Relaxed structures from a DFT study of an O vacancy near the interface of amorphous SiO2 on amorphous InGaZnO4 (model 2)

They can include metastable forms and reference structures, such as a clean host or a free molecule. Learned potentials proposed many of the starting structures, and made any amorphous part.

A periodic cell (Ga40In40O299Si70Zn40, charge +1, net moment 1 μB), relaxed in HSE06:
489
Lattice="11 11 0 -11 11 0 0 0 26.7144" pbc="T T T"
In -2.678 5.665 0.049
In -0.007 9.034 0.083
O -7.477 9.135 0.11
O 3.54 9.081 0.14
O -4.096 12.339 0.129
O 6.945 12.374 0.132
O 1.317 17.947 0.052
In -0.032 20.148 0.108
Zn -2.047 12.08 0.187
Zn 8.98 12.176 0.213
O -3.802 3.874 0.536
O -3.827 14.837 0.494
Zn -0.315 3.523 0.642
Zn -0.391 14.429 0.552
O -4.305 6.843 0.737
O 6.696 6.856 0.723
O -4.196 9.406 0.936
O 6.852 9.424 0.92
Zn 5.873 11.064 0.944
O -1.258 10.544 1.003
O 9.718 10.594 1.008
Zn -5.149 11.055 1.002
Ga -8.478 10.576 1.139
Ga 2.54 10.562 1.109
Zn 2.673 7.603 1.24
Zn 2.761 18.675 1.218
O -1.218 7.865 1.366
O -1.098 18.896 1.412
Zn 0.005 17.301 1.628
O 3.962 6.277 1.702
O -1.569 13.357 1.712
Zn 2.279 13.662 1.683
O -1.528 2.408 1.762
Zn 2.297 2.592 1.756
O 1.462 9.214 1.821
O 4.23 11.039 1.813
O 3.956 17.34 1.778
O 1.503 20.152 1.806
O -6.799 11.018 1.852
O 0.871 15.177 1.903
O -1.942 16.33 1.911
O 0.951 4.092 2.056
O -1.969 5.332 2.059
O 1.627 11.922 2.123
O -9.403 11.872 2.184
Zn -0.274 6.534 2.333
In -2.482 9.242 2.289
In 8.555 9.238 2.279
Zn -0.454 11.775 2.417
Zn -0.496 0.796 2.485
In -3.119 3.437 2.61
In -5.238 6.683 2.618
In 5.723 6.682 2.583
In -3.134 14.419 2.556
O 1.504 6.865 2.943
O -7.514 14.365 2.987
O 3.374 14.418 3.022
O 1.286 17.769 3.081
In 2.856 5.295 3.206
In 2.856 16.385 3.292
O 7.549 7.645 3.446
O -4.416 13.038 3.394
O 6.565 13.049 3.41
O -3.518 7.657 3.471
Ga -6.476 10.257 3.531
Ga 4.555 10.296 3.498
O 8.907 10.845 3.544
Ga 1.626 8.626 3.643
O -2.092 10.845 3.553
O -4.243 16.082 3.564
Ga -2.472 16.984 3.614
Ga 1.554 19.547 3.635
O -4.247 5.09 3.656
O 3.526 8.793 3.732
Ga -2.494 5.988 3.812
O -7.539 8.764 3.775
O -4.668 10.217 3.772
O 6.351 10.197 3.8
In 0.142 14.713 3.793
In 0.094 3.64 3.882
Zn -6.219 13.418 4.024
Zn 4.749 13.458 3.986
Zn 1.906 11.882 4.244
O 0.159 12.735 4.184
O 0.136 1.657 4.268
Zn -9.117 11.823 4.304
O -1.777 15.241 4.316
O -1.855 4.065 4.385
O 4.463 6.301 4.407
O -0.913 6.703 4.406
Ga 7.329 11.695 4.446
O -7.164 11.637 4.539
Ga -3.658 11.701 4.45
O 3.851 11.67 4.51
O 4.458 17.311 4.457
O 0.918 10.071 4.609
O 0.872 20.974 4.628
O 1.558 4.69 5.095
Zn -4.104 8.721 5.122
Zn 6.902 8.697 5.145
Zn -0.909 11.182 5.124
O 1.551 15.697 5.146
Zn 10.045 11.065 5.179
Ga -5.233 16.174 5.292
Ga 5.75 16.169 5.348
Ga -7.294 7.765 5.497
O 1.774 7.836 5.535
Ga 3.711 7.757 5.451
O -2.354 12.453 5.614
O -6.417 14.701 5.584
O 4.561 14.698 5.58
O 1.759 18.762 5.6
O 8.608 12.349 5.665
O -5.959 9.043 5.972
O 5.022 9.05 5.979
Ga 2.79 3.671 6.146
In 0.252 6.392 6.117
O -4.353 6.743 6.146
O 6.606 6.771 6.131
O 8.404 9.535 6.076
O -2.694 9.624 6.114
O -4.799 11.99 6.236
Ga 2.791 14.652 6.168
O 6.174 11.968 6.277
O -8.652 12.868 6.277
O 2.33 12.863 6.277
In 0.382 17.293 6.314
In -1.985 3.256 6.4
O -3.954 4.238 6.421
In -1.924 14.336 6.392
O -3.913 15.267 6.361
Ga 1.084 9.546 6.46
In -6.661 11.093 6.541
In 4.307 11.091 6.528
Ga 1.102 20.501 6.491
O -10.983 10.998 6.93
O -0.018 11.048 6.902
O -1.442 16.423 6.904
O 3.921 6.729 7.024
O -1.446 5.332 7.085
O 3.955 17.728 7.065
Zn -4.798 13.741 7.249
Ga -3.25 5.813 7.327
O -8.278 9.89 7.264
O 2.682 9.933 7.275
Zn -3.087 11.447 7.282
Zn 7.869 11.409 7.317
Zn 6.176 13.7 7.301
Ga -3.242 16.861 7.272
Ga 0.889 1.531 7.408
O -0.14 3.044 7.386
O -0.132 8.382 7.439
Ga 0.871 12.555 7.415
Zn -5.421 7.771 7.502
Zn 5.519 7.763 7.503
O -0.108 14.115 7.465
O -0.083 19.339 7.51
Ga -1.957 8.874 7.585
Ga -1.912 19.849 7.6
O 2.816 4.164 7.903
O 2.824 15.152 7.927
O -2.914 13.326 8.114
O 8.054 13.298 8.148
O 1.042 6.133 8.165
O -2.782 7.42 8.341
O 1.091 17.082 8.323
O -2.754 18.405 8.34
Ga 2.95 6 8.371
Ga 3.004 16.993 8.421
Zn -0.066 4.556 8.607
O -6.578 11.641 8.595
O 4.406 11.653 8.602
O 8.378 10.132 8.779
O -2.624 10.154 8.79
Zn -7.665 13.55 8.877
Zn 3.342 13.514 8.882
Zn 0.213 15.407 8.903
O -5.58 14.102 8.977
O 5.413 14.095 9.029
O -3.784 16.267 9.016
O -3.808 5.283 9.068
O -5.567 8.771 9.06
O 5.418 8.779 9.055
O -9.343 12.494 9.081
O 1.644 12.489 9.084
Ga 0.645 7.853 9.224
In -7.441 9.735 9.187
In 3.536 9.733 9.178
Ga 0.668 18.858 9.304
O 2.553 7.763 9.546
O 2.582 18.783 9.588
Ga -2.39 2.719 9.828
O 4.192 5.809 9.788
Ga -2.299 6.215 9.825
Ga -2.385 13.726 9.809
O 4.191 16.791 9.845
Ga -2.29 17.197 9.815
Ga -5.328 15.691 9.882
Ga 5.672 15.678 9.935
O 0.495 9.604 10.043
Zn -1.185 10.586 10.046
O -1.506 4.413 10.135
Zn 9.809 10.592 10.054
O 0.486 20.604 10.085
O -1.037 1.525 10.182
O -0.694 7.117 10.231
O -1.041 12.525 10.193
O -1.509 15.41 10.169
In -3.97 8.99 10.31
In 7.011 8.975 10.316
O -0.694 18.111 10.265
In -5.683 12.392 10.391
In 5.291 12.379 10.424
Ga 0.693 2.002 10.533
Ga 0.695 12.959 10.553
O -7.269 13.666 10.843
O 1.03 14.808 10.822
O 1.054 3.799 10.895
O 3.686 13.646 10.86
Ga 3.692 7.084 11.139
O -7.529 10.573 11.071
O 3.464 10.57 11.064
O -3.638 13.172 11.089
O 7.363 13.171 11.113
O -3.143 7.155 11.183
O -3.146 18.146 11.167
Ga 3.691 18.101 11.174
O -4.908 10.671 11.285
O 6.082 10.663 11.296
O 8.693 9.748 11.532
O -2.292 9.752 11.536
Ga 2.753 3.898 11.686
Ga 2.736 14.916 11.673
O -5.049 15.772 11.71
In -9.438 10.125 11.772
In 1.556 10.094 11.753
O 5.937 15.763 11.758
Zn -0.416 4.676 11.921
O -5.712 7.887 11.895
O 5.287 7.888 11.874
Zn -0.466 15.671 11.958
O 0.916 1.111 12.113
O 0.926 12.095 12.13
O 3.011 5.671 12.239
O 2.985 16.679 12.245
In -1.362 7.96 12.255
O 2.693 8.253 12.279
In -1.366 18.96 12.255
O 2.694 19.268 12.315
In -3.388 11.418 12.445
In 7.605 11.41 12.453
Zn -4.082 14.408 12.662
Zn 6.931 14.403 12.694
O -0.236 6.321 12.825
In -4.324 6.436 12.783
In 4.371 9.649 12.757
In -6.624 9.658 12.759
O -0.242 17.318 12.845
In -4.328 17.435 12.764
Zn 1.452 7.042 13.179
Zn 1.435 18.065 13.204
O 0.294 9.062 13.299
O 0.292 20.062 13.314
O 2.562 14.435 13.438
O 2.62 3.416 13.455
O -4.805 12.848 13.489
O 6.182 12.841 13.489
O -0.658 3.461 13.618
O -2.921 4.731 13.573
O -0.667 14.448 13.62
O -2.919 15.726 13.554
O -2.845 7.579 13.836
O -8.58 10.496 13.814
O 2.435 10.469 13.802
O -2.856 18.581 13.83
In 0.959 2.117 13.892
O -2.037 11.678 13.864
O 8.946 11.665 13.881
In 0.948 13.103 13.913
O -5.408 10.489 14.163
O 5.582 10.487 14.17
In 3.467 5.087 14.274
In 3.45 16.083 14.275
O -5.734 6.213 14.417
O 5.276 6.222 14.408
Si 1.129 9.846 14.486
Si 1.121 20.856 14.499
Si -1.82 4.083 14.596
Si -1.833 15.078 14.594
Si -5.386 11.994 14.748
Si 5.606 11.993 14.752
O -10.852 11.059 15.017
O 0.161 11.059 14.999
O 2.167 6.502 15.071
O 2.164 17.506 15.078
Si 9.511 10.945 15.172
Si -1.479 10.954 15.155
O -6.833 12.546 15.231
O 4.155 12.55 15.223
O -2.672 2.995 15.447
Si -2.837 8.087 15.37
O 8.996 9.443 15.373
O -2.013 9.46 15.36
O -2.694 14 15.443
Si -2.846 19.082 15.367
O -6.975 8.228 15.625
O 4.019 8.228 15.617
O 1.644 2.453 15.733
Si -5.705 7.228 15.715
Si 5.294 7.234 15.709
O 1.645 13.461 15.745
O -1.134 4.994 15.77
O -4.403 8.139 15.803
O 6.588 8.155 15.798
O 1.427 8.904 15.754
O -1.142 15.983 15.767
O 1.437 19.912 15.763
Si 2.515 7.76 16.05
O -4.399 12.12 16.037
O 6.587 12.143 16.044
Si -7.833 13.411 16.135
Si 3.169 13.412 16.145
Si 2.52 18.763 16.053
O 3.869 3.987 16.155
O 3.867 14.988 16.162
O -2.155 7.198 16.51
O 9.16 11.74 16.522
O -1.814 11.756 16.504
Si -3.018 12.823 16.493
Si 7.978 12.831 16.501
O -2.191 18.171 16.506
O 5.092 6.215 16.949
O -5.908 6.215 16.96
Si -1.601 5.811 17.091
Si -1.608 16.799 17.091
Si 4.655 4.738 17.42
Si 4.655 15.738 17.43
O 2.539 7.493 17.624
O 2.544 18.478 17.624
O -7.828 12.948 17.668
O 3.187 12.939 17.674
O -5.072 14.882 17.819
O 5.926 14.881 17.834
O -2.751 5.034 17.917
O -2.734 16.011 17.938
O -3.047 13.375 18.005
O 7.958 13.394 18.011
O -0.449 6.159 18.169
O -0.447 17.171 18.151
O 0.748 0.785 18.405
O 0.775 11.768 18.419
Si -3.605 3.81 18.513
Si -3.609 14.788 18.509
O 3.653 4.821 18.653
O 3.659 15.817 18.668
Si -8.975 12.762 18.782
Si 2.044 12.755 18.793
Si 2.573 7.905 19.186
Si 2.581 18.896 19.184
O 1.412 3.172 19.27
O -1.101 9.762 19.261
O 1.424 14.167 19.268
O -1.133 20.77 19.25
O -8.013 9.436 19.413
O 2.986 9.442 19.429
Si -0.119 11.039 19.571
Si 10.856 11.046 19.552
Si -0.14 6.535 19.719
Si -0.139 17.535 19.705
O 1.133 7.517 19.775
O 1.142 18.506 19.774
O 3.647 7.037 20.002
O -8.101 12.056 19.952
O 2.92 12.061 19.967
O 3.659 18.037 20.006
O -3.659 3.849 20.118
Si 3.799 5.449 20.145
O -3.682 14.795 20.112
Si 3.802 16.448 20.16
O -1.074 1.123 20.349
O -1.059 12.121 20.347
O -1.297 7.418 20.446
O -1.292 18.421 20.434
O 0.136 5.136 20.506
Si -8.44 10.576 20.489
Si 2.581 10.584 20.513
O 0.125 16.13 20.486
Si -1.688 8.982 20.601
O -10.035 10.489 20.603
O 0.985 10.506 20.642
Si -1.69 19.982 20.598
Si 1.27 3.983 20.662
Si 1.265 14.985 20.653
O -5.742 16.247 20.726
O 5.248 16.235 20.767
O 2.662 4.735 21.028
O -3.279 9.043 20.955
O 7.725 9.028 20.977
O 2.648 15.746 21.033
Si -4.517 15.429 21.343
Si 6.494 15.432 21.367
O 1 2.866 21.798
O -1.166 9.974 21.833
O 9.841 9.971 21.829
Si -1.596 11.582 21.785
Si 9.405 11.578 21.791
O 0.989 13.873 21.792
O -7.8 10.417 21.932
O 3.245 10.433 21.946
O -3.214 11.526 21.895
O 7.788 11.509 21.919
O -3.6 16.463 22.142
O -3.633 5.452 22.225
Si -3.736 9.999 22.213
Si 7.281 9.977 22.244
O 5.889 14.226 22.25
O 5.695 9.818 22.347
O -5.326 9.869 22.287
O -5.149 14.269 22.265
O -0.958 1.518 22.932
O -0.964 12.521 22.931
Si -6.596 10.579 22.965
Si 4.434 10.565 23.003
Si 0.458 2.267 23.185
Si 0.457 13.261 23.175
O -6.178 12.092 23.314
O -1.374 4.984 23.41
O -2.192 7.385 23.376
O 4.907 12.062 23.354
O -1.371 15.971 23.379
Si -2.738 16.854 23.44
O -2.16 18.371 23.363
Si -2.741 5.86 23.503
Si -5.739 13.607 23.59
Si 5.322 13.588 23.596
O -3.155 9.709 23.709
O 7.891 9.694 23.732
O -9.642 12.212 24.045
O 1.372 12.205 24.014
O 0.47 3.48 24.235
O -7.085 14.336 24.178
O 3.955 14.299 24.161
O 0.466 14.471 24.235
O 0.942 6.003 24.308
O -7.092 9.868 24.317
Si -2.139 8.641 24.394
O 3.901 9.891 24.358
O 0.931 16.994 24.36
Si -2.101 19.611 24.399
Si -0.223 4.895 24.511
Si -0.238 15.881 24.494
O -4.594 13.734 24.74
O 3.236 7.34 24.829
O 6.453 13.78 24.75
O -3.535 16.573 24.785
O -3.48 5.597 24.884
O -0.714 9.153 24.871
O 3.153 18.353 24.902
O -0.667 20.104 24.878
Si 2.065 6.377 25.41
Si -7.003 8.664 25.365
Si 4.015 8.658 25.379
O -5.436 8.286 25.485
O 5.603 8.336 25.472
Si 2.061 17.302 25.471
Si 1.18 12.242 25.636
Si 1.162 1.29 25.665
Si 3.427 3.506 25.706
Si 3.465 14.454 25.685
O -2.851 8.137 25.794
O -2.816 19.087 25.795
O 2.763 4.958 25.92
O 2.816 15.909 25.906
O -0.793 4.907 26.05
O -0.837 15.896 26.024
O -0.256 1.848 26.19
O -0.255 12.781 26.151
O 2.34 13.352 26.232
O 2.326 2.379 26.263
O -9.51 10.837 26.3
O 1.527 10.8 26.261
Si -4.707 13.789 26.352
Si 6.341 13.83 26.367
O 1.316 7.157 26.608
Si -4.261 8.196 26.56
Si 6.765 8.213 26.551
O -6.293 14.107 26.657
O 4.736 14.086 26.658
In -2.777 16.611 26.664

A periodic cell (Ga40In40O299Si70Zn40), relaxed in HSE06:
489
Lattice="11 11 0 -11 11 0 0 0 26.7144" pbc="T T T"
In -2.669 5.666 0.042
In -2.69 16.638 0.047
In 0.021 9.025 0.085
O -7.474 9.111 0.127
O 3.552 9.07 0.127
O -4.064 12.369 0.147
O 6.972 12.365 0.109
O 1.331 17.951 0.05
In -0.01 20.137 0.089
Zn -2.028 12.093 0.22
Zn 9.003 12.16 0.203
O -3.781 3.868 0.514
Zn -0.311 3.516 0.631
Zn -0.329 14.406 0.595
O -3.782 14.87 0.551
O -4.28 6.853 0.737
O 6.768 6.875 0.753
O -4.17 9.421 0.928
O 6.867 9.431 0.934
O -1.24 10.533 0.999
O 9.742 10.582 1.001
Zn -5.118 11.077 1.008
Zn 5.909 11.086 0.98
Ga 2.561 10.541 1.099
Ga -8.462 10.573 1.13
Zn 2.726 7.585 1.243
Zn 2.751 18.659 1.268
O -1.112 18.868 1.349
O -1.189 7.846 1.358
O -1.52 2.395 1.743
Zn 2.303 2.61 1.749
O 4.053 6.302 1.734
O -1.545 13.361 1.743
Zn 2.341 13.621 1.698
Zn 0.026 17.312 1.667
O 3.981 17.316 1.746
O 1.486 9.193 1.815
O -6.779 11.031 1.834
O 4.247 11.016 1.805
O 1.485 20.178 1.797
O 0.928 15.123 1.946
O 0.951 4.1 2.033
O -1.953 5.321 2.043
O -1.856 16.351 2.045
O 1.644 11.897 2.112
O -9.386 11.885 2.162
Zn -0.236 6.5 2.305
In -2.459 9.219 2.285
In 8.581 9.219 2.279
Zn -0.446 11.752 2.428
Zn -0.471 0.792 2.467
In -3.104 3.429 2.598
In -5.236 6.672 2.611
In 5.829 6.668 2.626
In -3.077 14.457 2.636
O 1.543 6.839 2.925
O 3.549 14.412 2.885
O -7.488 14.375 2.962
O 1.377 17.796 3.007
In 2.927 5.308 3.223
In 2.88 16.323 3.255
O -4.393 13.045 3.399
O 6.597 13.012 3.366
O -3.504 7.648 3.463
O 7.618 7.652 3.492
Ga -6.467 10.262 3.516
Ga 4.563 10.275 3.495
O -2.08 10.821 3.545
O 8.931 10.829 3.543
O -4.229 5.082 3.643
Ga 1.638 8.594 3.637
Ga 1.579 19.564 3.638
O -7.51 8.76 3.717
O 3.53 8.781 3.744
O -4.148 16.11 3.65
Ga -2.478 5.982 3.795
O -4.661 10.21 3.769
O 6.358 10.184 3.781
In 0.164 14.652 3.831
Ga -2.285 17.032 3.809
In 0.109 3.668 3.871
Zn -6.204 13.416 4.016
Zn 4.789 13.435 3.966
O 0.154 1.684 4.243
Zn 1.912 11.815 4.22
O 0.173 12.664 4.193
Zn -9.107 11.832 4.279
O -1.845 4.063 4.373
O 4.5 6.306 4.428
O -0.882 6.677 4.382
Ga -3.651 11.68 4.429
Ga 7.344 11.672 4.429
O -1.761 15.124 4.389
O 4.468 17.303 4.436
O -7.16 11.642 4.519
O 3.851 11.659 4.482
O 0.915 10.025 4.601
O 0.879 21.018 4.595
O 1.67 15.589 4.993
O 1.573 4.691 5.092
Zn -4.122 8.701 5.123
Zn 6.892 8.693 5.145
Zn -0.912 11.144 5.139
Zn 10.071 11.128 5.161
Ga -5.214 16.161 5.313
Ga 5.75 16.166 5.33
Ga -7.313 7.748 5.471
O 1.783 7.806 5.535
Ga 3.724 7.754 5.469
O 1.758 18.821 5.55
O -2.38 12.381 5.632
O 8.601 12.362 5.645
O -6.428 14.701 5.56
O 4.594 14.666 5.568
O -5.988 9.042 5.956
O 5.029 9.05 5.984
In -0.009 17.497 6.023
Ga 2.794 3.666 6.145
In 0.255 6.376 6.117
O -4.362 6.749 6.141
O -2.702 9.591 6.111
O 8.311 9.589 6.119
Ga 2.806 14.622 6.135
O 6.622 6.743 6.17
O 6.15 11.98 6.249
O -4.832 11.978 6.255
O 2.4 12.808 6.313
O -8.642 12.861 6.282
In -1.991 3.26 6.391
O -3.947 4.248 6.407
In -1.976 14.266 6.411
O -3.955 15.227 6.41
Ga 1.091 9.511 6.455
In -6.696 11.094 6.536
In 4.27 11.127 6.522
Ga 1.088 20.514 6.46
O 0.012 0.02 6.908
O 0.002 11.01 6.903
O 3.928 6.73 7.045
O 3.94 17.722 7.04
O -1.455 5.335 7.081
O -1.519 16.287 7.214
Ga -3.265 5.817 7.324
O -8.311 9.914 7.268
O 2.687 9.904 7.267
Zn -3.138 11.404 7.284
Zn 7.83 11.41 7.294
Zn -4.833 13.7 7.291
Zn 6.145 13.715 7.26
Ga 0.889 1.538 7.405
O -0.14 3.052 7.373
O -0.134 8.356 7.436
Ga 0.9 12.517 7.412
O -0.107 14.044 7.351
Ga -3.314 16.798 7.365
Zn -5.461 7.765 7.491
Zn 5.533 7.772 7.51
O -0.167 19.387 7.457
Ga -1.956 8.856 7.581
Ga -1.988 19.865 7.616
O 2.825 4.157 7.9
O 2.805 15.147 7.882
O -2.945 13.285 8.139
O 8.039 13.298 8.13
O 1.021 17.153 8.147
O 1.038 6.118 8.171
O -2.786 7.412 8.345
Ga 2.912 16.987 8.344
Ga 2.944 5.992 8.378
O -2.826 18.423 8.38
Zn -0.09 4.556 8.605
O -6.603 11.635 8.603
O 4.401 11.634 8.601
Zn -0.066 15.571 8.569
O -2.632 10.135 8.787
O 8.339 10.154 8.803
Zn -7.68 13.544 8.886
Zn 3.313 13.548 8.888
O -5.583 8.773 9.049
O -5.602 14.081 9.016
O 5.392 14.094 8.994
O -3.84 5.29 9.062
O 5.396 8.747 9.085
O -9.364 12.503 9.087
O 1.636 12.488 9.098
O -3.854 16.273 9.102
Ga 0.635 7.838 9.229
In -7.468 9.719 9.177
In 3.533 9.725 9.174
Ga 0.63 18.828 9.223
O 2.541 7.758 9.55
O 2.543 18.773 9.555
Ga -2.412 2.71 9.812
O 4.138 5.776 9.827
Ga -2.321 6.207 9.823
Ga -2.406 13.72 9.823
O 4.123 16.776 9.8
Ga -2.313 17.192 9.832
Ga -5.384 15.661 9.945
Ga 5.619 15.683 9.904
O 0.476 9.588 10.045
Zn -1.186 10.592 10.033
Zn 9.802 10.588 10.045
O -1.531 4.407 10.128
O 0.468 20.587 10.051
O -1.056 1.525 10.187
O -0.704 7.095 10.234
O -1.055 12.525 10.194
O -1.524 15.402 10.152
O -0.709 18.101 10.242
In -3.98 8.991 10.293
In 7.013 8.969 10.309
In -5.732 12.363 10.416
In 5.285 12.372 10.397
Ga 0.672 2.004 10.54
Ga 0.673 13.007 10.546
O 1.031 3.8 10.908
O -7.298 13.668 10.861
O 3.712 13.663 10.858
O 1.041 14.796 10.917
Ga 3.669 7.088 11.149
O -7.539 10.573 11.061
O 3.453 10.571 11.058
O -3.657 13.174 11.106
O 7.341 13.164 11.099
Ga 3.657 18.083 11.133
O -3.155 7.163 11.177
O -3.151 18.142 11.196
O -4.916 10.656 11.297
O 6.071 10.655 11.294
O 8.69 9.745 11.535
O -2.297 9.755 11.527
Ga 2.729 3.909 11.696
In -9.457 10.108 11.743
In 1.543 10.112 11.745
Ga 2.741 14.904 11.695
O 5.916 15.771 11.731
O -5.107 15.76 11.773
Zn -0.439 4.685 11.918
O -5.743 7.872 11.873
O 5.266 7.873 11.894
Zn -0.436 15.684 11.918
O 0.906 1.101 12.112
O 0.906 12.101 12.118
In -1.372 7.965 12.247
O 2.973 5.682 12.259
O 2.673 8.265 12.28
O 2.984 16.678 12.255
In -1.372 18.957 12.252
O 2.671 19.262 12.283
In -3.38 11.422 12.428
In 7.595 11.407 12.444
In -6.638 9.643 12.749
In 4.365 9.655 12.744
Zn -4.097 14.4 12.687
Zn 6.903 14.407 12.665
O -0.258 6.324 12.835
In -4.346 6.44 12.761
O -0.254 17.319 12.843
In -4.338 17.433 12.783
Zn 1.434 7.048 13.179
Zn 1.433 18.049 13.184
O 0.283 9.067 13.3
O 0.28 20.065 13.303
O 2.611 3.421 13.467
O -4.809 12.823 13.49
O 6.184 12.846 13.493
O 2.618 14.417 13.468
O -0.669 3.454 13.614
O -2.933 4.725 13.554
O -0.672 14.455 13.623
O -2.938 15.723 13.573
O -2.867 7.583 13.829
O -8.583 10.486 13.795
O 2.425 10.479 13.799
O -2.861 18.583 13.847
In 0.955 2.114 13.89
O -2.053 11.683 13.871
O 8.929 11.654 13.882
In 0.953 13.12 13.892
O -5.443 10.47 14.178
O 5.577 10.487 14.164
In 3.463 5.096 14.275
In 3.46 16.095 14.277
O -5.726 6.221 14.419
O 5.271 6.227 14.432
Si 1.12 9.854 14.482
Si 1.117 20.855 14.482
Si -1.834 4.081 14.582
Si -1.835 15.078 14.595
Si -5.395 11.977 14.75
Si 5.606 11.992 14.75
O -10.854 11.062 15.004
O 0.152 11.062 15.001
O 2.161 6.51 15.074
O 2.163 17.509 15.08
Si 9.51 10.944 15.169
Si -1.486 10.956 15.156
O 4.158 12.543 15.234
O -6.835 12.554 15.228
O -2.687 3.001 15.442
Si -2.845 8.09 15.362
O 8.998 9.443 15.394
O -2.017 9.459 15.355
Si -2.848 19.084 15.382
O -2.692 14.002 15.46
O -6.977 8.232 15.621
O 4.015 8.238 15.632
O 1.641 2.451 15.736
Si -5.706 7.235 15.716
Si 5.289 7.244 15.726
O 1.638 13.449 15.74
O -1.144 4.993 15.756
O -4.406 8.147 15.815
O 6.586 8.161 15.819
O 1.423 8.913 15.753
O -1.141 15.989 15.767
O 1.431 19.916 15.752
Si 2.508 7.768 16.05
O -4.407 12.116 16.041
O 6.59 12.132 16.042
Si 2.516 18.771 16.049
Si -7.833 13.419 16.13
Si 3.164 13.412 16.136
O 3.865 3.998 16.163
O 3.865 14.989 16.163
O -2.161 7.197 16.499
O -1.826 11.75 16.512
O 9.17 11.752 16.516
Si -3.026 12.821 16.5
Si 7.977 12.831 16.493
O -2.196 18.171 16.523
O -5.915 6.218 16.959
O 5.081 6.229 16.971
Si -1.603 5.812 17.078
Si -1.597 16.8 17.093
Si 4.662 4.742 17.426
Si 4.652 15.74 17.426
O 2.527 7.49 17.624
O 2.546 18.505 17.625
O 3.184 12.948 17.671
O -7.812 12.955 17.664
O -5.052 14.897 17.805
O 5.925 14.888 17.834
O -2.747 5.035 17.912
O -3.056 13.369 18.017
O 7.955 13.394 18.004
O -2.706 16.004 17.957
O -0.428 17.176 18.146
O -0.448 6.166 18.154
O 0.775 0.783 18.403
O 0.778 11.77 18.419
Si -3.603 3.811 18.505
Si -3.601 14.793 18.516
O 3.684 4.802 18.68
O 3.657 15.822 18.667
Si -8.955 12.768 18.779
Si 2.049 12.755 18.793
Si 2.577 7.896 19.185
Si 2.591 18.908 19.187
O -1.098 20.771 19.242
O 1.425 3.177 19.264
O -1.099 9.765 19.26
O 1.43 14.164 19.28
O -7.996 9.446 19.432
O 2.987 9.434 19.43
Si -0.115 11.041 19.57
Si 10.883 11.05 19.552
Si -0.142 6.532 19.708
Si -0.124 17.538 19.701
O 1.14 7.502 19.782
O 1.153 18.513 19.779
O 3.662 7.034 19.994
O -8.077 12.07 19.951
O 2.928 12.054 19.962
O 3.669 18.042 20.002
O -3.65 3.85 20.11
O -3.689 14.822 20.12
Si 3.809 5.447 20.166
Si 3.81 16.453 20.157
O -1.054 1.127 20.339
O -1.052 12.124 20.348
O -1.295 7.42 20.436
O -1.281 18.423 20.425
O 0.123 5.128 20.489
Si -8.415 10.595 20.502
Si 2.586 10.578 20.512
O 0.138 16.135 20.486
Si -1.684 8.984 20.6
O -10.01 10.509 20.616
O 0.99 10.505 20.64
Si -1.672 19.986 20.584
Si 1.267 3.986 20.654
Si 1.275 14.988 20.661
O -5.752 16.245 20.796
O 5.26 16.242 20.755
O 2.648 4.751 21.033
O -3.273 9.044 20.961
O 7.741 9.038 20.95
O 2.659 15.751 21.035
Si -4.511 15.422 21.378
Si 6.503 15.436 21.358
O 1 2.866 21.786
O -1.158 9.976 21.83
O 9.856 9.975 21.815
Si -1.589 11.584 21.785
Si 9.421 11.582 21.779
O 0.997 13.883 21.805
O 3.25 10.421 21.946
O -7.767 10.457 21.944
O -3.207 11.527 21.893
O 7.803 11.518 21.893
O -3.619 5.453 22.216
Si -3.722 10 22.223
Si 7.296 9.986 22.219
O 5.892 14.231 22.237
O -3.605 16.433 22.216
O 5.71 9.828 22.315
O -5.311 9.862 22.313
O -5.118 14.227 22.274
O -0.944 1.513 22.928
O -0.959 12.524 22.93
Si -6.575 10.579 22.998
Si 4.451 10.563 22.99
Si 0.471 2.269 23.179
Si 0.463 13.261 23.184
O 4.912 12.065 23.331
O -1.355 5 23.399
O -2.188 7.394 23.364
O -6.128 12.076 23.387
O -1.356 15.974 23.421
O -2.165 18.373 23.368
Si -2.728 5.866 23.494
Si -2.724 16.853 23.498
Si -5.692 13.601 23.625
Si 5.331 13.589 23.584
O -3.126 9.721 23.714
O 7.908 9.708 23.704
O -9.616 12.222 24.033
O 1.373 12.194 24.012
O 0.478 3.484 24.225
O -7.042 14.34 24.189
O 3.967 14.3 24.153
O 0.964 6.002 24.308
O -7.1 9.85 24.327
O 0.473 14.46 24.253
Si -2.118 8.64 24.394
O 3.947 9.882 24.351
O 0.952 16.98 24.373
Si -2.088 19.628 24.388
Si -0.209 4.9 24.505
Si -0.218 15.873 24.53
O 6.473 13.772 24.729
O 3.256 7.338 24.812
O -4.548 13.774 24.77
O -3.466 5.599 24.873
O -0.685 9.131 24.868
O -3.471 16.596 24.875
O 3.181 18.332 24.907
O -0.645 20.116 24.853
Si 2.091 6.374 25.407
Si 4.042 8.647 25.374
Si -6.994 8.65 25.383
O -5.42 8.297 25.488
O 5.622 8.306 25.489
Si 2.082 17.292 25.485
Si 1.196 12.23 25.638
Si 1.196 1.293 25.656
Si 3.467 3.513 25.716
Si 3.482 14.441 25.683
O -2.836 8.139 25.789
O -2.798 19.145 25.79
O 2.796 4.962 25.92
O 2.827 15.891 25.915
O -0.783 4.909 26.039
O -0.792 15.882 26.071
O -0.226 1.845 26.18
O -0.232 12.773 26.167
O 2.366 13.329 26.221
O 2.362 2.383 26.253
O -9.475 10.838 26.279
O 1.544 10.783 26.251
Si 6.365 13.821 26.348
Si -4.658 13.832 26.389
O 1.354 7.147 26.614
Si -4.243 8.206 26.561
Si 6.794 8.222 26.563
O 4.762 14.068 26.637
O -6.252 14.137 26.674
